Relaxed structures from a DFT study of AlCl3 adsorbed on hydroxylated α-Al2O3(0001), with 15.3 bridging OH per nm²

They can include metastable forms and reference structures, such as a clean host or a free molecule. Learned potentials proposed many of the starting structures, and made any amorphous part.

A slab (Al50Cl3H21O84), relaxed in r2SCAN+rVV10 with the first 35 atoms held:
158
Lattice="12.5758 0 0 -6.2879 10.891 0 0 0 28" pbc="T T F"
Al 0.001 0 5
Al 8.085 1.556 5
Al 3.594 3.112 5
Al -0.897 4.668 5
Al 7.187 6.224 5
Al 2.696 7.78 5
Al -1.796 9.335 5
O 11.002 0.59 5.137
O 1.299 1.069 5.137
O 3.871 1.453 5.137
O 6.511 2.146 5.137
O 9.383 2.625 5.137
O -0.621 3.009 5.137
O 2.019 3.702 5.137
O 4.892 4.181 5.137
O 7.464 4.565 5.137
O -2.472 5.258 5.137
O 0.401 5.737 5.137
O 2.972 6.121 5.137
O 5.612 6.814 5.137
O -4.091 7.293 5.137
O -1.519 7.677 5.137
O 1.121 8.369 5.137
O 3.994 8.848 5.137
O 6.565 9.233 5.137
O -3.37 9.925 5.137
O -0.498 10.404 5.137
O 2.074 10.789 5.137
Al 5.391 1.038 6.002
Al 0.899 2.594 6.002
Al 8.984 4.149 6.002
Al 4.492 5.705 6.002
Al 0.001 7.261 6.002
Al -4.49 8.817 6.002
Al 3.594 10.373 6.002
Al 2.698 0.518 6.279
Al 10.777 2.074 6.279
Al 6.29 3.631 6.28
Al 1.797 5.189 6.281
Al -2.695 6.743 6.28
Al 5.39 8.297 6.28
Al 0.899 9.854 6.283
O 4.275 0.067 7.285
O 6.789 0.557 7.277
O 9.6 0.932 7.283
O -0.217 1.621 7.283
O 2.296 2.117 7.283
O 5.101 2.483 7.279
O 7.865 3.177 7.274
O 10.385 3.667 7.275
O 0.613 4.043 7.284
O 3.372 4.732 7.282
O 5.889 5.228 7.274
O 8.698 5.599 7.273
O -1.106 6.289 7.28
O 1.399 6.782 7.283
O 4.21 7.16 7.274
O 6.972 7.845 7.277
O -3.09 8.335 7.271
O -0.28 8.711 7.278
O 2.479 9.403 7.284
O 4.989 9.901 7.281
O -4.773 10.272 7.276
Al 8.079 1.556 8.149
Al 3.597 3.114 8.148
Al -0.903 4.668 8.146
Al -6.285 10.887 8.139
Al 7.188 6.221 8.155
Al 2.701 7.785 8.156
Al -1.791 9.326 8.152
Al 5.383 1.033 8.617
Al 0.893 2.595 8.606
Al 8.974 4.158 8.607
Al 4.5 5.708 8.608
Al 0.003 7.26 8.62
Al -4.493 8.804 8.606
Al 3.591 10.379 8.623
O 9.181 2.515 9.438
O 4.708 4.062 9.443
O -2.276 5.154 9.435
O 2.979 6.361 9.442
O 6.554 9.457 9.438
O -3.178 9.802 9.439
O 8.364 0.122 9.476
O 11.191 0.499 9.501
O 1.108 0.978 9.474
O 3.842 1.679 9.484
O 6.684 2.03 9.465
O -0.61 3.219 9.481
O 2.181 3.58 9.491
O 7.458 4.788 9.457
O 0.23 5.612 9.488
O 5.798 6.704 9.462
O 8.302 7.181 9.459
O -1.516 7.896 9.462
O 1.307 8.254 9.477
O 3.811 8.753 9.474
O -0.682 10.296 9.467
Al 2.692 0.477 10.349
Al 1.837 5.207 10.348
Al 10.74 2.103 10.361
Al 6.289 3.629 10.398
Al -2.688 6.739 10.395
Al 5.391 8.297 10.4
Al 0.9 9.852 10.408
Al 8.057 1.571 10.722
Al 3.58 3.139 10.719
Al -0.929 4.672 10.714
Al 7.17 6.244 10.729
Al 2.67 7.802 10.74
Al -1.815 9.356 10.731
Al -6.271 10.882 10.698
O 10.489 3.557 11.508
O 3.185 4.681 11.524
O -4.73 10.428 11.499
O 4.06 0.023 11.587
O 6.928 0.45 11.601
H 4.833 0.614 11.615
O 9.611 1.147 11.614
O 5.097 2.66 11.575
O 7.659 3.097 11.608
H 8.407 3.718 11.628
O 6.028 5.117 11.589
H 3.928 5.297 11.623
O 8.714 5.766 11.553
O -1.313 6.191 11.612
O 1.554 6.629 11.611
O 4.216 7.336 11.568
O 6.766 7.771 11.61
O -2.947 8.226 11.586
O -0.279 8.881 11.572
O 2.262 9.316 11.637
O 5.17 9.802 11.623
O -0.324 1.532 11.724
O 0.574 4.162 11.736
H -0.581 6.828 11.658
H 7.518 8.386 11.651
H 3.012 9.928 11.707
O 2.415 2.072 11.756
H 11.674 1.232 12.447
H 2.941 1.612 12.434
H -4.623 10.64 12.449
H 7.241 0.208 12.475
H 9.636 1.553 12.489
H 5.225 2.892 12.496
H -1.897 3.419 12.464
H 0.669 4.793 12.472
H 6.332 4.87 12.465
H 8.917 5.915 12.477
H 1.935 6.347 12.452
H 4.386 7.522 12.491
H -2.673 8.002 12.478
H -0.097 9.059 12.494
H 5.546 9.523 12.465
Al 0.889 2.593 12.905
Cl 1.387 0.74 14.176
Cl -1.103 2.873 14.159
Cl 2.003 4.002 14.248

A slab (Al50Cl3H21O84), relaxed in r2SCAN+rVV10 with the first 35 atoms held:
158
Lattice="12.5758 0 0 -6.2879 10.891 0 0 0 28" pbc="T T F"
Al 0.001 0 5
Al 8.085 1.556 5
Al 3.594 3.112 5
Al -0.897 4.668 5
Al 7.187 6.224 5
Al 2.696 7.78 5
Al -1.796 9.335 5
O 11.002 0.59 5.137
O 1.299 1.069 5.137
O 3.871 1.453 5.137
O 6.511 2.146 5.137
O 9.383 2.625 5.137
O -0.621 3.009 5.137
O 2.019 3.702 5.137
O 4.892 4.181 5.137
O 7.464 4.565 5.137
O -2.472 5.258 5.137
O 0.401 5.737 5.137
O 2.972 6.121 5.137
O 5.612 6.814 5.137
O -4.091 7.293 5.137
O -1.519 7.677 5.137
O 1.121 8.369 5.137
O 3.994 8.848 5.137
O 6.565 9.233 5.137
O -3.37 9.925 5.137
O -0.498 10.404 5.137
O 2.074 10.789 5.137
Al 5.391 1.038 6.002
Al 0.899 2.594 6.002
Al 8.984 4.149 6.002
Al 4.492 5.705 6.002
Al 0.001 7.261 6.002
Al -4.49 8.817 6.002
Al 3.594 10.373 6.002
Al 2.697 0.518 6.281
Al 10.78 2.075 6.278
Al 6.287 3.63 6.28
Al 1.799 5.188 6.281
Al -2.694 6.745 6.281
Al 5.39 8.298 6.282
Al 0.898 9.853 6.28
O 4.273 0.063 7.28
O 6.785 0.557 7.27
O 9.601 0.938 7.282
O -0.218 1.624 7.284
O 2.294 2.114 7.276
O 5.104 2.488 7.275
O 7.869 3.178 7.278
O 10.386 3.673 7.282
O 0.609 4.042 7.279
O 3.378 4.735 7.274
O 5.894 5.226 7.277
O 8.702 5.599 7.287
O -1.119 6.289 7.283
O 1.4 6.784 7.276
O 4.211 7.158 7.277
O 6.974 7.844 7.285
O -3.093 8.336 7.281
O -0.284 8.711 7.277
O 2.482 9.401 7.278
O 4.994 9.897 7.279
O -4.774 10.267 7.279
Al 8.074 1.55 8.143
Al -0.896 4.673 8.146
Al -6.28 10.888 8.144
Al 3.594 3.112 8.151
Al 7.183 6.221 8.156
Al 2.699 7.779 8.155
Al -1.795 9.334 8.157
Al 5.377 1.036 8.617
Al 0.907 2.593 8.603
Al 8.975 4.16 8.604
Al 4.492 5.707 8.611
Al 0.005 7.271 8.614
Al -4.488 8.809 8.619
Al 3.587 10.368 8.612
O 8.355 0.128 9.444
O 2.202 3.605 9.443
O 11.2 0.48 9.469
O 1.096 0.959 9.469
O 3.856 1.674 9.458
O 6.695 2.034 9.456
O 9.2 2.546 9.463
O -0.623 3.227 9.492
O 4.703 4.071 9.452
O 7.461 4.783 9.473
O -2.285 5.12 9.501
O 0.226 5.628 9.45
O 2.978 6.354 9.457
O 5.802 6.7 9.466
O 8.31 7.172 9.479
O -1.519 7.9 9.459
O 1.31 8.264 9.464
O 3.816 8.748 9.469
O 6.562 9.445 9.469
O -3.193 9.808 9.474
O -0.684 10.298 9.465
Al 10.759 2.062 10.319
Al 2.698 0.508 10.419
Al 6.26 3.616 10.388
Al 1.83 5.196 10.389
Al -2.674 6.741 10.391
Al 5.392 8.285 10.41
Al 0.901 9.862 10.399
Al 8.066 1.584 10.715
Al 3.559 3.127 10.721
Al -0.852 4.704 10.715
Al 7.172 6.231 10.726
Al 2.675 7.809 10.73
Al -1.817 9.357 10.734
Al 6.275 10.87 10.711
H 0.555 2.053 11.433
O 9.638 1.145 11.49
O 2.383 2.018 11.521
O 6.954 0.459 11.604
O -0.328 1.635 11.63
O 5.092 2.643 11.552
O 7.627 3.096 11.619
H 8.232 3.848 11.644
O 0.668 4.233 11.579
O 3.188 4.659 11.603
O 6.022 5.113 11.587
H 3.951 5.259 11.638
O 8.719 5.703 11.615
O -1.318 6.204 11.593
O 1.544 6.676 11.592
O 4.216 7.336 11.572
O 6.774 7.75 11.629
O -2.947 8.204 11.603
O -0.275 8.886 11.57
O 2.275 9.332 11.618
O 5.135 9.802 11.615
O -4.786 10.456 11.595
O -2.231 10.871 11.621
H 4.787 0.618 11.679
H -0.577 6.827 11.687
H 7.511 8.382 11.681
H 3.032 9.939 11.655
O -1.821 3.509 11.821
H 9.982 3.984 12.155
H 7.295 0.212 12.468
H 9.739 1.235 12.455
H 2.381 1.903 12.483
H 5.254 2.815 12.48
H 0.74 4.604 12.47
H 6.288 4.869 12.476
H 8.826 6.076 12.495
H 1.852 6.424 12.466
H 4.378 7.545 12.491
H -2.599 7.977 12.469
H -0.104 9.106 12.486
H 5.451 9.58 12.495
H -4.686 10.764 12.506
Al -0.712 2.605 13.259
Cl 1.057 1.58 14.213
Cl 10.245 1.602 14.332
Cl -0.481 4.501 14.348
